Relaxed crystal structures

AgMnPO4 (P-1), relaxed in r2SCAN+U:
{"group": "P-1", "cell": {"a": 5.73, "b": 6.645, "c": 9.69, "alpha": 74.33, "beta": 80.47, "gamma": 77.67}, "sites": [["Ag", "2i", 0.1748, 0.4772, 0.2587], ["Ag", "2i", 0.3066, 0.6247, 0.6224], ["Mn", "2i", 0.2182, 0.8313, 0.9286], ["Mn", "2i", 0.339, 0.9341, 0.288], ["P", "2i", 0.1865, 0.1503, 0.5881], ["P", "2i", 0.3113, 0.2907, 0.9632], ["O", "2i", 0.0742, 0.7365, 0.3764], ["O", "2i", 0.1301, 0.1627, 0.9421], ["O", "2i", 0.2193, 0.1229, 0.4343], ["O", "2i", 0.2275, 0.5272, 0.904], ["O", "2i", 0.2327, 0.9326, 0.6988], ["O", "2i", 0.3455, 0.2357, 0.1265], ["O", "2i", 0.372, 0.2807, 0.6036], ["O", "2i", 0.4343, 0.7825, 0.1112]]}

MgMn8Si10O30 (P1), relaxed in r2SCAN+U:
{"group": "P1", "cell": {"a": 6.704, "b": 7.435, "c": 11.928, "alpha": 106.17, "beta": 94.16, "gamma": 94.77}, "sites": [["Mg", "1a", -0.0051, 0.0118, 0.0055], ["Mn", "1a", 0.1184, 0.2435, 0.2777], ["Mn", "1a", 0.1393, 0.4562, 0.5699], ["Mn", "1a", 0.1847, 0.6613, 0.854], ["Mn", "1a", 0.3084, 0.8526, 0.1567], ["Mn", "1a", 0.3697, 0.0746, 0.47], ["Mn", "1a", 0.4482, 0.2988, 0.7527], ["Mn", "1a", 0.5158, 0.4838, 0.0359], ["Mn", "1a", 0.5921, 0.7044, 0.336], ["Si", "1a", 0.0376, 0.4154, 0.0369], ["Si", "1a", 0.1159, 0.7011, 0.3843], ["Si", "1a", 0.1623, 0.9056, 0.6498], ["Si", "1a", 0.4743, 0.0521, 0.9582], ["Si", "1a", 0.5825, 0.2372, 0.2189], ["Si", "1a", 0.6262, 0.5047, 0.5585], ["Si", "1a", 0.6843, 0.712, 0.8232], ["Si", "1a", 0.8255, 0.1625, 0.4247], ["Si", "1a", 0.8519, 0.7488, 0.1722], ["Si", "1a", 0.9451, 0.2326, 0.7714], ["O", "1a", 0.0641, 0.1478, 0.4338], ["O", "1a", 0.0749, 0.2791, 0.1165], ["O", "1a", 0.0801, 0.8356, 0.5112], ["O", "1a", 0.1407, 0.4991, 0.3993], ["O", "1a", 0.1383, 0.3671, 0.747], ["O", "1a", 0.2035, 0.7247, 0.6931], ["O", "1a", 0.2232, 0.5679, 0.0344], ["O", "1a", 0.278, 0.9329, 0.9841], ["O", "1a", 0.3011, 0.7943, 0.3314], ["O", "1a", 0.3578, 0.0549, 0.6518], ["O", "1a", 0.3933, 0.1321, 0.2601], ["O", "1a", 0.4303, 0.3682, 0.5688], ["O", "1a", 0.4258, 0.2308, 0.9149], ["O", "1a", 0.5143, 0.5612, 0.854], ["O", "1a", 0.548, 0.4505, 0.2197], ["O", "1a", 0.5918, 0.6177, 0.464], ["O", "1a", 0.6237, 0.127, 0.0826], ["O", "1a", 0.6142, 0.7749, 0.183], ["O", "1a", 0.5974, 0.917, 0.8641], ["O", "1a", 0.6642, 0.9932, 0.4298], ["O", "1a", 0.7031, 0.6531, 0.6842], ["O", "1a", 0.7284, 0.2815, 0.7346], ["O", "1a", 0.7826, 0.2168, 0.299], ["O", "1a", 0.8071, 0.3652, 0.5244], ["O", "1a", 0.8471, 0.5433, 0.0714], ["O", "1a", 0.9016, 0.7495, 0.8965], ["O", "1a", 0.9153, 0.706, 0.2969], ["O", "1a", 0.9621, 0.2542, 0.9137], ["O", "1a", 0.9969, 0.9125, 0.1496], ["O", "1a", 0.9878, 0.0156, 0.7179]]}

Li4Mn3V3Sb2O16 (P1), relaxed in r2SCAN+U:
{"group": "P1", "cell": {"a": 5.826, "b": 5.964, "c": 9.687, "alpha": 91.68, "beta": 89.92, "gamma": 118.88}, "sites": [["Li", "1a", 0, 0, 0], ["Li", "1a", -0.0033, 0.0094, 0.4979], ["Li", "1a", 0.349, 0.6988, 0.5855], ["Li", "1a", 0.6788, 0.3539, 0.0831], ["Mn", "1a", 0.1718, 0.3482, 0.2776], ["Mn", "1a", 0.345, 0.1885, 0.7752], ["Mn", "1a", 0.8379, 0.1881, 0.7759], ["V", "1a", 0.1799, 0.8408, 0.2731], ["V", "1a", 0.6546, 0.8421, 0.2692], ["V", "1a", 0.839, 0.6762, 0.7681], ["Sb", "1a", 0.3397, 0.6798, 0.9981], ["Sb", "1a", 0.6719, 0.356, 0.4987], ["O", "1a", 0.0048, 0.0179, 0.6871], ["O", "1a", 0.0477, 0.551, 0.1391], ["O", "1a", 0.1646, 0.3359, 0.8961], ["O", "1a", 0.172, 0.8398, 0.8951], ["O", "1a", 0.3323, 0.1666, 0.399], ["O", "1a", 0.3652, 0.707, 0.3816], ["O", "1a", 0.4958, 0.9827, 0.1415], ["O", "1a", 0.5028, 0.5494, 0.137], ["O", "1a", 0.535, 0.0682, 0.6471], ["O", "1a", 0.5282, 0.5124, 0.6348], ["O", "1a", 0.67, 0.835, 0.8948], ["O", "1a", 0.6759, 0.3563, 0.8722], ["O", "1a", 0.8263, 0.172, 0.3975], ["O", "1a", 0.833, 0.6763, 0.3879], ["O", "1a", 0.9788, 0.5218, 0.6347], ["O", "1a", 0.9859, 0.9889, 0.1878]]}
